Relaxed point defects in LaCuTeSe (P21/c)

Each is one defect in a periodic cell, named by the atoms that it adds and removes. Nearby atoms may have rearranged, and its site needn't be the most stable one. Unless it was free, the lattice is the bulk crystal's, which may come from another functional.

La in place of one Te atom (Cu12La13Se12Te11, charge -1), loosely relaxed in r2SCAN+rVV10:
48
Lattice="6.6395 7.8985 -0.024 7.266 0 -7.574 -6.013 7.8985 -7.5261" pbc="T T T"
La 6.631 12.051 -13.527
La 1.816 8.084 -13.266
Te 3.616 10.794 -12.976
Cu 3.778 5.02 -11.811
Cu 3.986 13.068 -11.644
Se 1.457 5.689 -11.416
Se 7.02 10.088 -11.381
Se 0.329 9.973 -11.27
Cu 4.676 10.366 -10.442
La 3.15 7.81 -10.129
La -0.469 7.597 -9.733
Te 9.973 8.763 -9.663
La 6.64 7.767 -9.598
Te 4.876 4.978 -9.321
La 1.932 11.499 -9.181
La 8.552 11.606 -9.248
Te 4.866 12.765 -9.14
Cu 4.321 9.494 -8.094
Cu 10.196 6.736 -7.924
Cu -3.133 6.73 -7.787
Se 6.545 1.922 -7.688
Se 1.455 6.299 -7.734
Cu 3.979 7.024 -7.655
Se 1.185 13.899 -7.651
Se -0.004 9.645 -7.591
Se 7.913 6.053 -7.47
Se 6.734 9.805 -7.525
Cu 10.896 9.173 -7.214
Cu -2.37 9.122 -7.087
Te 3.129 10.988 -6.057
La -0.516 4.361 -5.969
Te 3.026 3.151 -5.825
La 6.13 4.233 -5.819
Te 11.183 7.071 -5.497
La 1.657 8.247 -5.491
La 8.129 8.201 -5.407
Te -2.231 7.11 -5.303
Te 4.652 7.019 -5.216
Cu 3.356 5.133 -4.015
Se 6.273 10.12 -3.86
Se 1.017 5.829 -3.836
Se 7.668 5.747 -3.72
Cu 3.939 10.667 -3.469
Cu 3.959 2.711 -3.396
La 5.746 7.639 -2.192
Te 2.566 0.903 -2.004
La 1.087 3.762 -1.72
Te 4.172 4.743 -1.558

La in place of one Te atom (Cu12La13Se12Te11, charge +2, atomic moments summing to 0.6 μB), relaxed in r2SCAN+rVV10:
48
Lattice="6.6395 7.8985 -0.024 7.266 0 -7.574 -6.013 7.8985 -7.5261" pbc="T T T"
La 6.601 12.043 -13.516
La 1.772 8.125 -13.402
Te 3.592 10.774 -12.959
Cu 3.742 5.03 -11.787
Cu 3.955 13.031 -11.596
Se 1.411 5.76 -11.404
Se 6.979 10.082 -11.311
Se 0.408 9.865 -11.24
Cu 4.665 10.468 -10.515
La 3.154 7.839 -10.288
La -0.583 7.58 -9.681
La 6.753 7.72 -9.562
Te 9.954 8.754 -9.633
Te 4.887 4.99 -9.389
La 1.846 11.49 -9.153
La 8.513 11.613 -9.2
Te 4.862 12.675 -9.07
Cu 4.363 9.491 -8.152
Cu 10.224 6.682 -7.929
Cu -3.153 6.671 -7.804
Cu 3.884 6.888 -7.753
Se 6.485 1.973 -7.746
Se 1.449 6.325 -7.746
Se 1.173 13.879 -7.659
Se -0.049 9.628 -7.556
Se 6.732 9.78 -7.505
Se 7.945 6.026 -7.445
Cu 10.884 9.158 -7.178
Cu -2.404 9.104 -7.085
Te 3.054 11 -5.984
La -0.528 4.322 -5.907
Te 3.023 3.141 -5.799
La 6.128 4.221 -5.798
Te 11.166 7.049 -5.487
La 1.633 8.233 -5.482
La 8.125 8.179 -5.377
Te -2.242 7.086 -5.329
Te 4.667 7.068 -5.346
Cu 3.41 5.174 -4.07
Se 1.048 5.825 -3.839
Se 6.276 10.111 -3.84
Se 7.647 5.721 -3.703
Cu 3.939 10.584 -3.519
Cu 4.004 2.685 -3.384
La 5.703 7.608 -2.232
Te 2.534 0.884 -1.974
La 1.122 3.761 -1.728
Te 4.212 4.72 -1.61

La in place of one Te atom (Cu12La13Se12Te11, charge +4, atomic moments summing to 0.5 μB), relaxed in r2SCAN+rVV10:
48
Lattice="6.6395 7.8985 -0.024 7.266 0 -7.574 -6.013 7.8985 -7.5261" pbc="T T T"
La 6.747 12.18 -13.558
Te 3.658 11.039 -13.469
La 2.038 8.261 -13.216
Cu 3.911 13.259 -11.752
Cu 3.914 5.286 -11.676
Se 6.892 10.1 -11.408
Se 0.454 9.981 -11.311
Se 1.647 6.011 -11.207
Cu 4.729 11 -11.186
La -0.51 7.616 -9.801
La 6.765 7.57 -9.762
Te 9.929 8.764 -9.701
Te 4.874 4.878 -9.286
La 8.318 11.535 -9.271
La 1.693 11.748 -9.284
Te 4.788 12.613 -9.217
La 3.221 7.677 -9.127
Cu 10.298 6.659 -8.008
Cu -3.069 6.728 -7.861
Se 6.594 1.894 -7.75
Se 0.154 9.656 -7.662
Se 6.376 9.675 -7.682
Se 7.995 6.047 -7.585
Se 1.163 6.191 -7.589
Se 1.237 14.08 -7.637
Cu 10.966 9.118 -7.305
Cu -2.273 9.198 -7.277
Cu 3.365 5.298 -7.153
La -0.68 4.378 -5.957
Te 3.092 3.07 -5.91
La 6.221 4.208 -5.921
Cu 4.683 9.466 -5.913
Te 2.852 11.24 -5.844
Te 4.546 6.982 -5.613
Te 11.257 7.118 -5.579
La 8.116 8.218 -5.606
Te -2.115 7.242 -5.394
La 1.524 8.261 -5.37
Cu 3.36 5.153 -4.156
Se 6.235 10.082 -3.956
Se 1.035 5.693 -3.895
Se 7.616 5.865 -3.871
Cu 4.083 2.717 -3.452
Cu 3.891 10.689 -3.468
La 5.722 7.67 -2.268
Te 2.625 0.882 -2.129
La 1.223 3.685 -1.737
Te 4.326 4.771 -1.737

La in place of one Cu atom (Cu11La13Se12Te12, charge +2), loosely relaxed in r2SCAN+rVV10:
48
Lattice="6.6395 7.8985 -0.024 7.266 0 -7.574 -6.013 7.8985 -7.5261" pbc="T T T"
Te 3.835 10.913 -13.49
La 6.931 12.097 -13.515
La 2.173 8.182 -12.991
Cu 3.919 5.172 -11.683
La 3.799 13.429 -11.733
Se 0.334 10.072 -11.356
Se 1.585 5.746 -11.319
Se 6.957 10.042 -11.317
Cu 4.626 10.466 -10.952
Te -3.219 8.572 -9.777
La 6.408 7.596 -9.656
Te 3.299 8.658 -9.651
Te 9.879 8.71 -9.664
La -0.075 7.655 -9.631
Te 4.902 4.771 -9.253
La 8.478 11.57 -9.185
La 1.78 11.468 -9.138
Te 4.97 12.541 -9.096
Cu -2.97 6.601 -7.923
Cu 3.594 6.628 -7.901
Cu 10.218 6.635 -7.948
Se 6.705 1.892 -7.592
Se 6.561 9.71 -7.604
Se 1.342 14.018 -7.586
Se 1.264 6.08 -7.494
Se 0.013 9.641 -7.533
Se 7.951 6.051 -7.412
Cu 10.899 9.356 -7.358
Cu -2.308 9 -7.304
Cu 4.217 9.132 -7.228
La 5.91 4.243 -5.991
La -0.579 4.24 -5.853
Te 2.967 11.018 -5.864
Te 2.901 3.121 -5.841
Te 11.552 7.322 -5.843
Te -2.051 7.064 -5.457
Te 4.516 7.114 -5.485
La 7.896 8.299 -5.468
La 1.487 8.141 -5.374
Cu 3.296 5.167 -4.097
Se 0.965 5.725 -3.713
Se 7.139 5.746 -3.707
Se 6.229 10.045 -3.729
Cu 4.008 2.708 -3.463
Cu 3.893 10.613 -3.424
La 5.605 7.655 -2.019
Te 4.257 4.698 -1.668
La 1.241 3.639 -1.647

La in place of one Cu atom (Cu11La13Se12Te12, charge +1, atomic moments summing to 0.5 μB), loosely relaxed in r2SCAN+rVV10:
48
Lattice="6.6395 7.8985 -0.024 7.266 0 -7.574 -6.013 7.8985 -7.5261" pbc="T T T"
La 6.978 12.09 -13.59
Te 3.828 10.886 -13.54
La 2.166 8.184 -12.984
La 3.826 13.379 -11.778
Cu 3.926 5.169 -11.675
Se 0.33 10.075 -11.361
Se 1.591 5.743 -11.322
Se 6.941 10.041 -11.317
Cu 4.604 10.457 -10.956
Te -3.224 8.583 -9.798
La 6.399 7.606 -9.658
Te 9.882 8.715 -9.661
La -0.08 7.646 -9.642
Te 3.284 8.666 -9.639
Te 4.899 4.773 -9.229
La 8.46 11.574 -9.196
La 1.743 11.521 -9.093
Te 4.975 12.551 -9.094
Cu -2.949 6.595 -7.918
Cu 3.59 6.636 -7.901
Cu 10.227 6.622 -7.945
Se 6.702 1.912 -7.588
Se 6.563 9.701 -7.589
Se 1.356 14.09 -7.582
Se 1.261 6.071 -7.488
Se -0.001 9.58 -7.544
Se 7.956 6.05 -7.402
Cu 10.901 9.369 -7.356
Cu -2.316 8.969 -7.308
Cu 4.213 9.132 -7.227
La 5.912 4.244 -5.967
La -0.585 4.235 -5.862
Te 2.968 11.008 -5.855
Te 2.896 3.123 -5.849
Te 11.555 7.334 -5.847
Te 4.514 7.107 -5.475
Te -2.049 7.051 -5.429
La 1.469 8.143 -5.377
La 7.907 8.292 -5.445
Cu 3.291 5.162 -4.102
Se 0.957 5.72 -3.711
Se 7.17 5.757 -3.702
Se 6.226 10.054 -3.728
Cu 4.003 2.71 -3.461
Cu 3.891 10.629 -3.408
La 5.623 7.664 -2.012
Te 4.267 4.713 -1.681
La 1.254 3.631 -1.642

Cu in place of one Se atom (Cu13La12Se11Te12, charge +1), relaxed in r2SCAN+rVV10:
48
Lattice="6.6395 7.8985 -0.024 7.266 0 -7.574 -6.013 7.8985 -7.5261" pbc="T T T"
La 6.681 12.132 -13.519
Te 3.588 11.036 -13.426
La 2.15 8.157 -13.006
Te 5.15 14.934 -13.005
Cu 3.945 5.169 -11.686
Cu 3.714 13.012 -11.743
Se 1.606 5.746 -11.371
Se 6.923 10.085 -11.367
Se 0.336 10.089 -11.33
Cu 4.581 10.614 -10.994
Cu 2.405 14.289 -10.189
La -0.203 7.631 -9.701
La 6.421 7.658 -9.687
Te 9.893 8.724 -9.66
Te 3.344 8.699 -9.63
Te 4.857 12.729 -9.317
Te 4.926 4.788 -9.247
La 8.479 11.589 -9.233
La 1.838 11.49 -9.15
Cu 10.24 6.634 -7.936
Cu 3.649 6.655 -7.87
Cu -2.986 6.653 -7.841
Se 1.277 14.052 -7.684
Se 6.617 1.785 -7.572
Se 1.286 6.12 -7.556
Se 6.658 9.715 -7.567
Se 7.899 6.116 -7.508
Se -0.005 9.667 -7.541
Cu -2.334 9.12 -7.171
Cu 4.328 9.13 -7.186
Cu 10.917 9.098 -7.222
Te 3 3.122 -5.912
La -0.547 4.249 -5.92
La 6.116 4.2 -5.926
Te 3.005 11.021 -5.885
Te 4.68 7.042 -5.432
Te -2.046 7.085 -5.445
La 1.531 8.175 -5.407
La 8.137 8.193 -5.384
Cu 3.316 5.173 -4.148
Se 0.986 5.748 -3.772
Se 6.291 10.084 -3.791
Cu 3.999 2.754 -3.519
Cu 3.94 10.624 -3.428
La 5.636 7.693 -2.17
Te 2.752 0.897 -2.108
Te 4.308 4.757 -1.728
La 1.175 3.691 -1.636

Cu in place of one Se atom (Cu13La12Se11Te12, charge +3), loosely relaxed in r2SCAN+rVV10:
48
Lattice="6.6395 7.8985 -0.024 7.266 0 -7.574 -6.013 7.8985 -7.5261" pbc="T T T"
La 6.7 12.101 -13.564
Te 3.534 11.068 -13.396
La 2.107 8.159 -13.027
Cu 4.054 13.038 -11.783
Cu 3.91 5.189 -11.677
Se 1.569 5.739 -11.422
Se 0.327 10.142 -11.36
Se 6.935 10.088 -11.366
Cu 4.572 10.462 -11.048
Cu 2.883 14.302 -9.853
La -0.235 7.625 -9.762
La 6.452 7.66 -9.653
Te 9.871 8.731 -9.652
Te 3.335 8.61 -9.63
Te 4.94 4.775 -9.261
La 8.485 11.602 -9.26
Te 4.795 12.659 -9.335
La 1.826 11.313 -9.071
Cu 3.625 6.576 -7.853
Cu 10.228 6.659 -7.945
Se 1.308 14.027 -7.819
Se 6.623 1.772 -7.607
Se 1.229 6.102 -7.584
Se 6.588 9.806 -7.613
Se 7.893 6.137 -7.455
Cu -2.937 6.449 -7.539
Se -0.074 9.598 -7.549
Cu 10.906 9.201 -7.275
Cu -2.401 9.067 -7.171
Cu 4.277 9.12 -7.206
La 6.016 4.186 -6.049
Te 2.969 3.179 -5.92
La -0.552 4.285 -5.851
Te 2.991 11.032 -5.888
Te 11.184 7.102 -5.521
La 8.1 8.326 -5.48
Te 4.711 7.057 -5.435
La 1.529 8.17 -5.421
Te -2.065 7.146 -5.329
Cu 3.339 5.218 -4.136
Se 1.005 5.772 -3.771
Se 6.281 10.098 -3.784
Cu 3.978 2.763 -3.533
Cu 3.931 10.627 -3.437
La 5.579 7.73 -2.196
Te 2.702 0.952 -2.138
La 1.155 3.742 -1.654
Te 4.294 4.761 -1.718

Cu in place of one Se atom (Cu13La12Se11Te12, charge -1), loosely relaxed in r2SCAN+rVV10:
48
Lattice="6.6395 7.8985 -0.024 7.266 0 -7.574 -6.013 7.8985 -7.5261" pbc="T T T"
Te 3.626 10.987 -13.472
La 6.69 12.129 -13.538
La 2.153 8.156 -13.009
Te 5.128 14.901 -12.949
Cu 3.955 5.166 -11.688
Cu 3.668 12.967 -11.71
Se 1.605 5.732 -11.353
Se 6.94 10.071 -11.385
Se 0.315 10.065 -11.322
Cu 4.593 10.617 -11.029
La -0.243 7.632 -9.704
La 6.412 7.637 -9.712
Te 3.333 8.742 -9.694
Te 9.883 8.728 -9.645
Te 4.877 12.71 -9.302
Te 4.892 4.788 -9.238
La 1.832 11.594 -9.208
La 8.45 11.577 -9.221
Cu 10.268 6.625 -7.901
Cu -3.039 6.655 -7.889
Cu 3.623 6.69 -7.91
Se 1.28 6.12 -7.566
Se 7.914 6.126 -7.571
Se 6.645 9.684 -7.568
Se 1.237 14.033 -7.613
Se 6.614 1.8 -7.533
Se 0.027 9.645 -7.547
Cu -2.339 9.12 -7.27
Cu 4.301 9.098 -7.221
Cu 10.91 9.064 -7.178
Te 3.007 3.1 -5.894
La -0.537 4.231 -5.925
Te 3.011 11.014 -5.908
La 6.218 4.253 -5.846
Te 4.674 7.049 -5.477
Te -2.047 7.058 -5.466
La 1.561 8.16 -5.395
La 8.078 8.139 -5.345
Cu 3.348 5.153 -4.166
Se 1.003 5.729 -3.779
Se 6.265 10.103 -3.777
Cu 7.52 5.927 -3.66
Cu 3.961 2.686 -3.486
Cu 3.917 10.623 -3.44
Te 2.673 0.791 -2.155
La 5.646 7.698 -2.139
Te 4.307 4.765 -1.727
La 1.202 3.658 -1.602

Cu in place of one Se atom (Cu13La12Se11Te12, charge +2, atomic moments summing to 0.5 μB), loosely relaxed in r2SCAN+rVV10:
48
Lattice="6.6395 7.8985 -0.024 7.266 0 -7.574 -6.013 7.8985 -7.5261" pbc="T T T"
La 6.689 12.125 -13.526
Te 3.566 11.054 -13.417
La 2.131 8.155 -13.003
Cu 3.889 13.038 -11.774
Cu 3.923 5.177 -11.682
Se 1.584 5.741 -11.39
Se 0.322 10.116 -11.35
Se 6.934 10.085 -11.365
Cu 4.582 10.54 -11.025
Cu 2.659 14.282 -10.008
La -0.217 7.633 -9.728
La 6.433 7.662 -9.666
Te 9.898 8.721 -9.659
Te 3.34 8.67 -9.628
Te 4.926 4.783 -9.253
Te 4.801 12.71 -9.339
La 8.489 11.594 -9.247
La 1.82 11.409 -9.126
Cu 3.633 6.628 -7.865
Cu 10.238 6.64 -7.942
Cu -2.961 6.535 -7.679
Se 1.287 14.041 -7.734
Se 6.625 1.767 -7.594
Se 1.254 6.113 -7.569
Se 6.626 9.764 -7.585
Se 7.898 6.127 -7.478
Se -0.041 9.639 -7.54
Cu -2.365 9.092 -7.164
Cu 4.304 9.139 -7.198
Cu 10.92 9.141 -7.247
La 6.053 4.186 -6.001
Te 2.985 3.141 -5.921
La -0.555 4.273 -5.887
Te 2.994 11.033 -5.892
Te 11.178 7.069 -5.503
Te 4.69 7.049 -5.44
Te -2.056 7.109 -5.389
La 1.533 8.172 -5.413
La 8.114 8.246 -5.417
Cu 3.324 5.194 -4.151
Se 0.994 5.761 -3.773
Se 6.286 10.093 -3.789
Cu 3.975 2.757 -3.525
Cu 3.935 10.625 -3.437
La 5.622 7.702 -2.193
Te 2.736 0.921 -2.106
Te 4.305 4.756 -1.73
La 1.17 3.718 -1.65

Cu in place of one Te atom (Cu13La12Se12Te11, charge +1), loosely relaxed in r2SCAN+rVV10:
48
Lattice="6.6395 7.8985 -0.024 7.266 0 -7.574 -6.013 7.8985 -7.5261" pbc="T T T"
La 6.704 12.121 -13.484
Te 3.62 10.971 -13.365
La 2.079 8.147 -13.038
Cu 3.928 13.08 -11.685
Cu 3.907 5.25 -11.648
Se 1.572 5.803 -11.295
Se 0.36 9.972 -11.268
Se 6.89 10.063 -11.327
Cu 4.549 10.602 -10.961
La -0.356 7.568 -9.681
La 6.453 7.611 -9.694
Te 9.935 8.722 -9.685
Cu 3.506 8.778 -9.541
Te 4.865 4.827 -9.242
La 1.831 11.531 -9.183
La 8.444 11.563 -9.206
Te 4.872 12.592 -9.227
Cu 3.579 6.761 -7.982
Cu -3.057 6.629 -7.886
Cu 10.229 6.654 -7.946
Se 6.597 1.794 -7.608
Se 1.26 6.145 -7.583
Se 7.9 6.075 -7.558
Se -0.007 9.66 -7.578
Se 6.613 9.679 -7.575
Se 1.243 13.979 -7.581
Cu 4.272 9.147 -7.252
Cu 10.899 9.127 -7.254
Cu -2.372 9.13 -7.195
Te 2.999 3.11 -5.868
La -0.593 4.234 -5.916
La 6.078 4.201 -5.917
Te 2.97 11.041 -5.891
Te 4.559 7.061 -5.524
Te 11.2 7.057 -5.518
Te -2.082 7.097 -5.446
La 1.519 8.175 -5.444
La 8.127 8.156 -5.433
Cu 3.321 5.175 -4.136
Se 0.972 5.732 -3.796
Se 7.591 5.71 -3.79
Se 6.275 10.071 -3.804
Cu 4.009 2.697 -3.444
Cu 3.939 10.646 -3.446
La 5.737 7.629 -2.187
Te 2.667 0.819 -2.097
La 1.191 3.653 -1.656
Te 4.259 4.752 -1.698

Cu in place of one Te atom (Cu13La12Se12Te11, charge -1), loosely relaxed in r2SCAN+rVV10:
48
Lattice="6.6395 7.8985 -0.024 7.266 0 -7.574 -6.013 7.8985 -7.5261" pbc="T T T"
Te 3.634 11.076 -13.562
La 6.731 12.159 -13.517
La 2.213 8.252 -12.955
Cu 3.941 12.988 -11.711
Cu 3.941 5.265 -11.641
Se 6.898 10.104 -11.406
Se 1.609 5.841 -11.306
Se 0.352 10.002 -11.262
Cu 4.422 10.366 -11.122
La 6.207 7.709 -9.75
La -0.288 7.586 -9.653
Te 9.935 8.747 -9.671
Cu 3.464 8.798 -9.602
Te 4.954 12.61 -9.314
Te 4.797 4.828 -9.179
La 2.002 11.407 -9.193
La 8.407 11.561 -9.224
Cu 3.472 6.917 -8.025
Cu -2.983 6.597 -7.926
Cu 10.185 6.672 -7.937
Se 6.614 1.768 -7.573
Se 7.824 6.147 -7.612
Se 0.02 9.668 -7.577
Se 6.564 9.692 -7.564
Se 1.312 13.982 -7.569
Se 1.23 6.069 -7.533
Cu 4.185 9.12 -7.278
Cu -2.341 9.125 -7.216
Cu 10.902 9.121 -7.242
La -0.569 4.219 -5.874
La 6.07 4.216 -5.92
Te 2.982 3.087 -5.844
Te 3.011 11.042 -5.84
Te -2.036 7.079 -5.481
Te 11.176 7.055 -5.503
Te 4.572 7.022 -5.361
La 8.089 8.121 -5.445
La 1.545 8.164 -5.444
Cu 3.302 5.134 -4.077
Se 0.942 5.746 -3.756
Se 7.621 5.67 -3.772
Se 6.302 10.05 -3.768
Cu 4 2.705 -3.419
Cu 3.978 10.684 -3.377
La 5.733 7.586 -2.158
Te 2.693 0.807 -2.109
La 1.181 3.679 -1.64
Te 4.252 4.754 -1.633

Cu in place of one La atom (Cu13La11Se12Te12, charge -2), loosely relaxed in r2SCAN+rVV10:
48
Lattice="6.6395 7.8985 -0.024 7.266 0 -7.574 -6.013 7.8985 -7.5261" pbc="T T T"
Cu 7.241 15.511 -14.035
La 6.685 12.156 -13.485
Te 3.612 10.943 -13.38
Te 5.076 14.961 -12.903
Cu 3.999 5.207 -11.665
Cu 3.907 12.92 -11.671
Se 1.653 5.76 -11.372
Se 6.954 10.063 -11.363
Se 0.322 10.132 -11.313
Cu 4.611 10.583 -10.948
La -0.089 7.678 -9.8
La 6.378 7.641 -9.724
Te -3.252 8.73 -9.597
Te 3.325 8.717 -9.593
Te 9.988 8.75 -9.648
La 8.467 11.628 -9.277
Te 4.931 4.774 -9.19
La 1.852 11.57 -9.18
Te 4.953 12.711 -9.237
Cu 3.652 6.675 -7.874
Cu 10.248 6.706 -7.893
Cu -2.953 6.672 -7.828
Se 6.662 1.809 -7.552
Se 1.299 6.124 -7.561
Se 7.897 6.144 -7.562
Se 6.668 9.72 -7.584
Se 0.04 9.693 -7.546
Se 1.34 13.973 -7.534
Cu 4.31 9.168 -7.223
Cu 10.961 9.167 -7.231
Cu -2.312 9.119 -7.137
La 6.126 4.232 -5.891
La -0.541 4.281 -5.906
Te 3.02 3.131 -5.843
Te 3.034 10.999 -5.828
Te -1.986 7.076 -5.417
Te 4.602 7.082 -5.426
La 1.496 8.147 -5.415
La 8.097 8.209 -5.44
Cu 3.351 5.173 -4.081
Se 7.624 5.772 -3.771
Se 6.35 10.1 -3.765
Se 1.006 5.72 -3.731
Cu 4.02 2.764 -3.383
Cu 4.007 10.654 -3.413
La 5.817 7.655 -2.138
La 1.275 3.657 -1.556
Te 4.299 4.83 -1.631
